Relaxed structures from a DFT study of these cases:
- bulk tetragonal (P4mm) PbTiO3; stress-free
- bulk fcc Pt; stress-free
- a shorted capacitor of tetragonal (P4mm) PbTiO3 (001) between Pt(001) electrodes; 21 cation planes thick, ending in PbO, fcc Pt strained to fit the film, abrupt single-domain model

They can include metastable forms, forms that only their symmetry keeps from distorting, and reference structures, such as a clean host or a free molecule. Many lattices were held, and may come from another functional. Learned potentials proposed many of the starting structures, and made any amorphous part.

A periodic stack of film and electrode (31 O, 11 Pb, 10 Pt and 10 Ti atoms), relaxed in r2SCAN+rVV10 with its third lattice vector free:
62
Lattice="3.8785 0 0 0 3.8785 0 0 0 55.0374" pbc="T T T"
O 1.939 0 1.56
O 0 1.939 1.56
Ti 1.939 1.939 1.876
O 1.939 1.939 3.649
Pb 0 0 4.101
O 1.939 0 5.71
O 0 1.939 5.71
Ti 1.939 1.939 6.041
O 1.939 1.939 7.814
Pb 0 0 8.267
O 1.939 0 9.874
O 0 1.939 9.874
Ti 1.939 1.939 10.205
O 1.939 1.939 11.978
Pb 0 0 12.433
O 1.939 0 14.042
O 0 1.939 14.042
Ti 1.939 1.939 14.375
O 1.939 1.939 16.148
Pb 0 0 16.601
O 1.939 0 18.21
O 0 1.939 18.21
Ti 1.939 1.939 18.541
O 1.939 1.939 20.314
Pb 0 0 20.768
O 1.939 0 22.376
O 0 1.939 22.376
Ti 1.939 1.939 22.706
O 1.939 1.939 24.48
Pb 0 0 24.934
O 1.939 0 26.544
O 0 1.939 26.544
Ti 1.939 1.939 26.875
O 1.939 1.939 28.649
Pb 0 0 29.101
O 1.939 0 30.71
O 0 1.939 30.71
Ti 1.939 1.939 31.041
O 1.939 1.939 32.814
Pb 0 0 33.267
O 1.939 0 34.874
O 0 1.939 34.874
Ti 1.939 1.939 35.204
O 1.939 1.939 36.976
Pb 0 0 37.436
O 1.939 0 39.044
O 0 1.939 39.044
Ti 1.939 1.939 39.378
O 1.939 1.939 41.164
Pb 0 0 41.641
Pt 0 0 44.299
Pt 1.939 1.939 44.349
Pt 1.939 0 46.318
Pt 0 1.939 46.318
Pt 1.939 1.939 48.287
Pt 0 0 48.374
Pt 1.939 0 50.34
Pt 0 1.939 50.34
Pt 0 0 52.235
Pt 1.939 1.939 52.533
O 1.939 1.939 54.516
Pb 0 0 54.989
